Relaxed crystal structures

BiWO2 (P2/c), relaxed in r2SCAN:
{"group": "P2/c", "cell": {"a": 6.476, "b": 3.382, "c": 5.856, "beta": 90.02}, "sites": [["Bi", "2e", 0, 0.2256, 0.25], ["W", "2f", 0.5, 0.2447, 0.25], ["O", "4g", 0.3996, 0.2457, 0.9187]]}

BiW3Se6 (P-6m2), relaxed in r2SCAN:
{"group": "P-6m2", "cell": {"a": 3.311, "c": 25.064}, "sites": [["Bi", "1e", "2/3", "1/3", 0], ["W", "2i", "2/3", "1/3", 0.2262], ["W", "1d", "1/3", "2/3", 0.5], ["Se", "2h", "1/3", "2/3", 0.1598], ["Se", "2h", "1/3", "2/3", 0.2925], ["Se", "2i", "2/3", "1/3", 0.4337]]}

TiW8Bi (P4/nmm), relaxed in r2SCAN:
{"group": "P4/nmm", "origin": 2, "cell": {"a": 3.186, "c": 34.265}, "sites": [["Bi", "2c", 0.25, 0.25, 0.0509], ["Ti", "2c", 0.25, 0.25, 0.8896], ["W", "2c", 0.25, 0.25, 0.1551], ["W", "2c", 0.25, 0.25, 0.8], ["W", "2c", 0.25, 0.25, 0.247], ["W", "2c", 0.25, 0.25, 0.7077], ["W", "2c", 0.25, 0.25, 0.3387], ["W", "2c", 0.25, 0.25, 0.6154], ["W", "2c", 0.25, 0.25, 0.4309], ["W", "2c", 0.25, 0.25, 0.5232]]}

TiW8Bi (I4/mmm), no spin, relaxed in r2SCAN:
{"group": "I4/mmm", "cell": {"a": 3.18, "c": 70.504}, "sites": [["Bi", "4e", 0, 0, 0.0303], ["Ti", "4e", 0, 0, 0.4397], ["W", "4e", 0, 0, 0.0823], ["W", "4e", 0, 0, 0.3959], ["W", "4e", 0, 0, 0.127], ["W", "4e", 0, 0, 0.351], ["W", "4e", 0, 0, 0.1716], ["W", "4e", 0, 0, 0.3061], ["W", "4e", 0, 0, 0.2164], ["W", "4e", 0, 0, 0.2613]]}

TiW7PdBi (P4/nmm), relaxed in r2SCAN:
{"group": "P4/nmm", "origin": 2, "cell": {"a": 3.178, "c": 34.287}, "sites": [["Bi", "2c", 0.25, 0.25, 0.0532], ["Pd", "2c", 0.25, 0.25, 0.8882], ["Ti", "2c", 0.25, 0.25, 0.154], ["W", "2c", 0.25, 0.25, 0.7991], ["W", "2c", 0.25, 0.25, 0.2457], ["W", "2c", 0.25, 0.25, 0.7072], ["W", "2c", 0.25, 0.25, 0.3383], ["W", "2c", 0.25, 0.25, 0.6153], ["W", "2c", 0.25, 0.25, 0.4307], ["W", "2c", 0.25, 0.25, 0.5231]]}

W5Pd2Si10Bi2 (I4/mmm), relaxed in r2SCAN:
{"group": "I4/mmm", "cell": {"a": 3.183, "c": 58.066}, "sites": [["W", "2a", 0, 0, 0], ["Si", "4e", 0, 0, 0.4776], ["Si", "4e", 0, 0, 0.0453], ["W", "4e", 0, 0, 0.4325], ["Si", "4e", 0, 0, 0.0903], ["Si", "4e", 0, 0, 0.3868], ["W", "4e", 0, 0, 0.1347], ["Si", "4e", 0, 0, 0.341], ["Pd", "4e", 0, 0, 0.1839], ["Bi", "4e", 0, 0, 0.2801]]}

W23Si44Bi8As2 (P4/mmm), relaxed in r2SCAN:
{"group": "P4/mmm", "cell": {"a": 3.214, "c": 116.934}, "sites": [["Bi", "2g", 0, 0, 0.0142], ["Bi", "2g", 0, 0, 0.0415], ["Bi", "2g", 0, 0, 0.0701], ["Bi", "2g", 0, 0, 0.0971], ["As", "2h", 0.5, 0.5, 0.1208], ["W", "2g", 0, 0, 0.1332], ["Si", "2h", 0.5, 0.5, 0.144], ["Si", "2g", 0, 0, 0.1551], ["W", "2h", 0.5, 0.5, 0.1664], ["Si", "2g", 0, 0, 0.1773], ["Si", "2h", 0.5, 0.5, 0.1886], ["W", "2g", 0, 0, 0.1997], ["Si", "2h", 0.5, 0.5, 0.2107], ["Si", "2g", 0, 0, 0.222], ["W", "2h", 0.5, 0.5, 0.2331], ["Si", "2g", 0, 0, 0.2441], ["Si", "2h", 0.5, 0.5, 0.2554], ["W", "2g", 0, 0, 0.2665], ["Si", "2h", 0.5, 0.5, 0.2775], ["Si", "2g", 0, 0, 0.2888], ["W", "2h", 0.5, 0.5, 0.2998], ["Si", "2g", 0, 0, 0.3108], ["Si", "2h", 0.5, 0.5, 0.3222], ["W", "2g", 0, 0, 0.3332], ["Si", "2h", 0.5, 0.5, 0.3442], ["Si", "2g", 0, 0, 0.3555], ["W", "2h", 0.5, 0.5, 0.3666], ["Si", "2g", 0, 0, 0.3776], ["Si", "2h", 0.5, 0.5, 0.3889], ["W", "2g", 0, 0, 0.3999], ["Si", "2h", 0.5, 0.5, 0.4109], ["Si", "2g", 0, 0, 0.4223], ["W", "2h", 0.5, 0.5, 0.4333], ["Si", "2g", 0, 0, 0.4443], ["Si", "2h", 0.5, 0.5, 0.4556], ["W", "2g", 0, 0, 0.4666], ["Si", "2h", 0.5, 0.5, 0.4777], ["Si", "2g", 0, 0, 0.489], ["W", "1d", 0.5, 0.5, 0.5]]}

W29Si40Bi8As2 (P4/mmm), relaxed in r2SCAN:
{"group": "P4/mmm", "cell": {"a": 3.192, "c": 122.845}, "sites": [["Bi", "2g", 0, 0, 0.0136], ["Bi", "2g", 0, 0, 0.0396], ["Bi", "2g", 0, 0, 0.067], ["Bi", "2g", 0, 0, 0.0928], ["As", "2h", 0.5, 0.5, 0.1157], ["W", "2g", 0, 0, 0.1278], ["Si", "2h", 0.5, 0.5, 0.138], ["Si", "2g", 0, 0, 0.1487], ["W", "2h", 0.5, 0.5, 0.1594], ["Si", "2g", 0, 0, 0.1699], ["Si", "2h", 0.5, 0.5, 0.1807], ["W", "2g", 0, 0, 0.1913], ["Si", "2h", 0.5, 0.5, 0.2019], ["Si", "2g", 0, 0, 0.2129], ["W", "2h", 0.5, 0.5, 0.2229], ["W", "2g", 0, 0, 0.2367], ["Si", "2h", 0.5, 0.5, 0.2467], ["Si", "2g", 0, 0, 0.2578], ["W", "2h", 0.5, 0.5, 0.2684], ["Si", "2g", 0, 0, 0.279], ["Si", "2h", 0.5, 0.5, 0.2901], ["W", "2g", 0, 0, 0.3001], ["W", "2h", 0.5, 0.5, 0.314], ["Si", "2g", 0, 0, 0.3239], ["Si", "2h", 0.5, 0.5, 0.335], ["W", "2g", 0, 0, 0.3456], ["Si", "2h", 0.5, 0.5, 0.3562], ["Si", "2g", 0, 0, 0.3673], ["W", "2h", 0.5, 0.5, 0.3773], ["W", "2g", 0, 0, 0.3911], ["Si", "2h", 0.5, 0.5, 0.4011], ["Si", "2g", 0, 0, 0.4122], ["W", "2h", 0.5, 0.5, 0.4228], ["Si", "2g", 0, 0, 0.4334], ["Si", "2h", 0.5, 0.5, 0.4445], ["W", "2g", 0, 0, 0.4545], ["W", "2h", 0.5, 0.5, 0.4683], ["Si", "2g", 0, 0, 0.4783], ["Si", "2h", 0.5, 0.5, 0.4894], ["W", "1b", 0, 0, 0.5]]}

W11ReAlSi23Bi4 (I4/mmm), relaxed in r2SCAN:
{"group": "I4/mmm", "cell": {"a": 3.213, "c": 239.514}, "sites": [["Bi", "4e", 0, 0, 0.0067], ["Bi", "4e", 0, 0, 0.0205], ["Bi", "4e", 0, 0, 0.0338], ["Bi", "4e", 0, 0, 0.0484], ["Al", "4e", 0, 0, 0.4429], ["Re", "4e", 0, 0, 0.0631], ["Si", "4e", 0, 0, 0.432], ["W", "4e", 0, 0, 0.4211], ["Si", "4e", 0, 0, 0.0736], ["Si", "4e", 0, 0, 0.0843], ["W", "4e", 0, 0, 0.0953], ["Si", "4e", 0, 0, 0.4101], ["Si", "4e", 0, 0, 0.3994], ["W", "4e", 0, 0, 0.3885], ["Si", "4e", 0, 0, 0.1062], ["Si", "4e", 0, 0, 0.1169], ["W", "4e", 0, 0, 0.1278], ["Si", "4e", 0, 0, 0.3775], ["Si", "4e", 0, 0, 0.3668], ["W", "4e", 0, 0, 0.3559], ["Si", "4e", 0, 0, 0.1387], ["Si", "4e", 0, 0, 0.1495], ["W", "4e", 0, 0, 0.1604], ["Si", "4e", 0, 0, 0.345], ["Si", "4e", 0, 0, 0.3342], ["W", "4e", 0, 0, 0.3233], ["Si", "4e", 0, 0, 0.1713], ["Si", "4e", 0, 0, 0.1821], ["W", "4e", 0, 0, 0.193], ["Si", "4e", 0, 0, 0.3124], ["Si", "4e", 0, 0, 0.3016], ["W", "4e", 0, 0, 0.2907], ["Si", "4e", 0, 0, 0.2039], ["Si", "4e", 0, 0, 0.2147], ["W", "4e", 0, 0, 0.2256], ["Si", "4e", 0, 0, 0.2798], ["Si", "4e", 0, 0, 0.2691], ["W", "4e", 0, 0, 0.2581], ["Si", "4e", 0, 0, 0.2365], ["Si", "4e", 0, 0, 0.2472]]}

W4Re8Al8Si15Bi4Sb (I4/mmm), relaxed in r2SCAN:
{"group": "I4/mmm", "cell": {"a": 3.192, "c": 249.674}, "sites": [["Bi", "4e", 0, 0, 0.0067], ["Bi", "4e", 0, 0, 0.0195], ["Bi", "4e", 0, 0, 0.0334], ["Bi", "4e", 0, 0, 0.0458], ["Sb", "4e", 0, 0, 0.4406], ["W", "4e", 0, 0, 0.0669], ["Si", "4e", 0, 0, 0.4283], ["Si", "4e", 0, 0, 0.077], ["W", "4e", 0, 0, 0.4176], ["Si", "4e", 0, 0, 0.0875], ["Si", "4e", 0, 0, 0.4072], ["W", "4e", 0, 0, 0.098], ["Si", "4e", 0, 0, 0.3968], ["Si", "4e", 0, 0, 0.1085], ["W", "4e", 0, 0, 0.3863], ["Si", "4e", 0, 0, 0.1189], ["Si", "4e", 0, 0, 0.3758], ["Re", "4e", 0, 0, 0.129], ["Al", "4e", 0, 0, 0.3653], ["Al", "4e", 0, 0, 0.1405], ["Re", "4e", 0, 0, 0.3538], ["Si", "4e", 0, 0, 0.1509], ["Si", "4e", 0, 0, 0.3436], ["Re", "4e", 0, 0, 0.1611], ["Al", "4e", 0, 0, 0.3332], ["Al", "4e", 0, 0, 0.1726], ["Re", "4e", 0, 0, 0.3217], ["Si", "4e", 0, 0, 0.183], ["Si", "4e", 0, 0, 0.3115], ["Re", "4e", 0, 0, 0.1932], ["Al", "4e", 0, 0, 0.301], ["Al", "4e", 0, 0, 0.2047], ["Re", "4e", 0, 0, 0.2896], ["Si", "4e", 0, 0, 0.2152], ["Si", "4e", 0, 0, 0.2794], ["Re", "4e", 0, 0, 0.2253], ["Al", "4e", 0, 0, 0.2689], ["Al", "4e", 0, 0, 0.2368], ["Re", "4e", 0, 0, 0.2574], ["Si", "4e", 0, 0, 0.2473]]}

W23Si44Bi8As2 (Pmmm), relaxed in r2SCAN:
{"group": "Pmmm", "cell": {"a": 3.214, "b": 3.214, "c": 116.784}, "sites": [["Bi", "2s", 0.5, 0, 0.0144], ["Bi", "2s", 0.5, 0, 0.0414], ["Bi", "2q", 0, 0, 0.0697], ["Bi", "2q", 0, 0, 0.0966], ["As", "2t", 0.5, 0.5, 0.1203], ["W", "2q", 0, 0, 0.1328], ["Si", "2t", 0.5, 0.5, 0.1435], ["Si", "2q", 0, 0, 0.1547], ["W", "2t", 0.5, 0.5, 0.166], ["Si", "2q", 0, 0, 0.1769], ["Si", "2t", 0.5, 0.5, 0.1882], ["W", "2q", 0, 0, 0.1994], ["Si", "2t", 0.5, 0.5, 0.2103], ["Si", "2q", 0, 0, 0.2217], ["W", "2t", 0.5, 0.5, 0.2328], ["Si", "2q", 0, 0, 0.2438], ["Si", "2t", 0.5, 0.5, 0.2551], ["W", "2q", 0, 0, 0.2662], ["Si", "2t", 0.5, 0.5, 0.2772], ["Si", "2q", 0, 0, 0.2885], ["W", "2t", 0.5, 0.5, 0.2996], ["Si", "2q", 0, 0, 0.3106], ["Si", "2t", 0.5, 0.5, 0.3219], ["W", "2q", 0, 0, 0.333], ["Si", "2t", 0.5, 0.5, 0.344], ["Si", "2q", 0, 0, 0.3553], ["W", "2t", 0.5, 0.5, 0.3664], ["Si", "2q", 0, 0, 0.3774], ["Si", "2t", 0.5, 0.5, 0.3888], ["W", "2q", 0, 0, 0.3998], ["Si", "2t", 0.5, 0.5, 0.4108], ["Si", "2q", 0, 0, 0.4222], ["W", "2t", 0.5, 0.5, 0.4332], ["Si", "2q", 0, 0, 0.4442], ["Si", "2t", 0.5, 0.5, 0.4556], ["W", "2q", 0, 0, 0.4666], ["Si", "2t", 0.5, 0.5, 0.4776], ["Si", "2q", 0, 0, 0.489], ["W", "1h", 0.5, 0.5, 0.5]]}

W23Si44Bi8As2 (C2/m), relaxed in r2SCAN:
{"group": "C2/m", "cell": {"a": 7.829, "b": 4.546, "c": 69.339, "beta": 87.59}, "sites": [["Bi", "4i", 0.662, 0, 0.0179], ["Bi", "4i", -0.0133, 0, 0.0412], ["Bi", "4i", 0.3086, 0, 0.077], ["Bi", "4i", 0.6348, 0, 0.0995], ["W", "4i", 0.6306, 0, 0.141], ["Si", "4i", 0.9643, 0, 0.14], ["As", "4i", 0.2928, 0, 0.1368], ["W", "4i", 0.1235, 0, 0.1726], ["Si", "4i", 0.4558, 0, 0.1723], ["Si", "4i", 0.7892, 0, 0.1723], ["W", "4i", 0.6097, 0, 0.2053], ["Si", "4i", 0.9442, 0, 0.2051], ["Si", "4i", 0.2752, 0, 0.2052], ["W", "4i", 0.0977, 0, 0.238], ["Si", "4i", 0.4325, 0, 0.2379], ["Si", "4i", 0.763, 0, 0.2379], ["W", "4i", 0.5855, 0, 0.2708], ["Si", "4i", 0.9203, 0, 0.2707], ["Si", "4i", 0.2507, 0, 0.2707], ["W", "4i", 0.0733, 0, 0.3035], ["Si", "4i", 0.4082, 0, 0.3034], ["Si", "4i", 0.7384, 0, 0.3034], ["W", "4i", 0.5611, 0, 0.3362], ["Si", "4i", 0.8959, 0, 0.3362], ["Si", "4i", 0.2262, 0, 0.3362], ["W", "4i", 0.0488, 0, 0.369], ["Si", "4i", 0.3837, 0, 0.369], ["Si", "4i", 0.714, 0, 0.369], ["W", "4i", 0.5366, 0, 0.4017], ["Si", "4i", 0.8715, 0, 0.4017], ["Si", "4i", 0.2018, 0, 0.4017], ["W", "4i", 0.0244, 0, 0.4345], ["Si", "4i", 0.3593, 0, 0.4345], ["Si", "4i", 0.6896, 0, 0.4345], ["W", "4i", 0.5122, 0, 0.4673], ["Si", "4i", 0.8471, 0, 0.4672], ["Si", "4i", 0.1773, 0, 0.4672], ["W", "2c", 0, 0, 0.5], ["Si", "4i", 0.3349, 0, 0.5]]}

W12Si23Bi4As (P4/nmm), relaxed in r2SCAN:
{"group": "P4/nmm", "origin": 2, "cell": {"a": 3.214, "c": 120.791}, "sites": [["Bi", "2c", 0.25, 0.25, 0.0142], ["Bi", "2c", 0.25, 0.25, 0.0395], ["Bi", "2c", 0.25, 0.25, 0.9323], ["Bi", "2c", 0.25, 0.25, 0.9066], ["As", "2c", 0.25, 0.25, 0.1167], ["W", "2c", 0.25, 0.25, 0.8712], ["Si", "2c", 0.25, 0.25, 0.1392], ["W", "2c", 0.25, 0.25, 0.1609], ["Si", "2c", 0.25, 0.25, 0.85], ["Si", "2c", 0.25, 0.25, 0.8285], ["W", "2c", 0.25, 0.25, 0.8068], ["Si", "2c", 0.25, 0.25, 0.1824], ["Si", "2c", 0.25, 0.25, 0.2038], ["W", "2c", 0.25, 0.25, 0.2255], ["Si", "2c", 0.25, 0.25, 0.7852], ["Si", "2c", 0.25, 0.25, 0.7639], ["W", "2c", 0.25, 0.25, 0.7422], ["Si", "2c", 0.25, 0.25, 0.2471], ["Si", "2c", 0.25, 0.25, 0.2684], ["W", "2c", 0.25, 0.25, 0.2901], ["Si", "2c", 0.25, 0.25, 0.7206], ["Si", "2c", 0.25, 0.25, 0.6993], ["W", "2c", 0.25, 0.25, 0.6776], ["Si", "2c", 0.25, 0.25, 0.3117], ["Si", "2c", 0.25, 0.25, 0.333], ["W", "2c", 0.25, 0.25, 0.3547], ["Si", "2c", 0.25, 0.25, 0.656], ["Si", "2c", 0.25, 0.25, 0.6347], ["W", "2c", 0.25, 0.25, 0.613], ["Si", "2c", 0.25, 0.25, 0.3763], ["Si", "2c", 0.25, 0.25, 0.3976], ["W", "2c", 0.25, 0.25, 0.4193], ["Si", "2c", 0.25, 0.25, 0.5914], ["Si", "2c", 0.25, 0.25, 0.5701], ["W", "2c", 0.25, 0.25, 0.5484], ["Si", "2c", 0.25, 0.25, 0.4409], ["Si", "2c", 0.25, 0.25, 0.4622], ["W", "2c", 0.25, 0.25, 0.4839], ["Si", "2c", 0.25, 0.25, 0.5268], ["Si", "2c", 0.25, 0.25, 0.5055]]}

W12Si23Bi4As (I4/mmm), relaxed in r2SCAN:
{"group": "I4/mmm", "cell": {"a": 3.213, "c": 241.675}, "sites": [["W", "4e", 0, 0, 0.0645], ["W", "4e", 0, 0, 0.0967], ["W", "4e", 0, 0, 0.1289], ["W", "4e", 0, 0, 0.1612], ["W", "4e", 0, 0, 0.1935], ["W", "4e", 0, 0, 0.2258], ["W", "4e", 0, 0, 0.2581], ["W", "4e", 0, 0, 0.2904], ["W", "4e", 0, 0, 0.3226], ["W", "4e", 0, 0, 0.3549], ["W", "4e", 0, 0, 0.3872], ["W", "4e", 0, 0, 0.4195], ["Si", "4e", 0, 0, 0.0751], ["Si", "4e", 0, 0, 0.0858], ["Si", "4e", 0, 0, 0.1074], ["Si", "4e", 0, 0, 0.1181], ["Si", "4e", 0, 0, 0.1397], ["Si", "4e", 0, 0, 0.1504], ["Si", "4e", 0, 0, 0.172], ["Si", "4e", 0, 0, 0.1827], ["Si", "4e", 0, 0, 0.2043], ["Si", "4e", 0, 0, 0.215], ["Si", "4e", 0, 0, 0.2366], ["Si", "4e", 0, 0, 0.2473], ["Si", "4e", 0, 0, 0.2689], ["Si", "4e", 0, 0, 0.2795], ["Si", "4e", 0, 0, 0.3012], ["Si", "4e", 0, 0, 0.3118], ["Si", "4e", 0, 0, 0.3335], ["Si", "4e", 0, 0, 0.3441], ["Si", "4e", 0, 0, 0.3657], ["Si", "4e", 0, 0, 0.3764], ["Si", "4e", 0, 0, 0.398], ["Si", "4e", 0, 0, 0.4087], ["Si", "4e", 0, 0, 0.4303], ["Bi", "4e", 0, 0, 0.0069], ["Bi", "4e", 0, 0, 0.0201], ["Bi", "4e", 0, 0, 0.0339], ["Bi", "4e", 0, 0, 0.047], ["As", "4e", 0, 0, 0.4416]]}
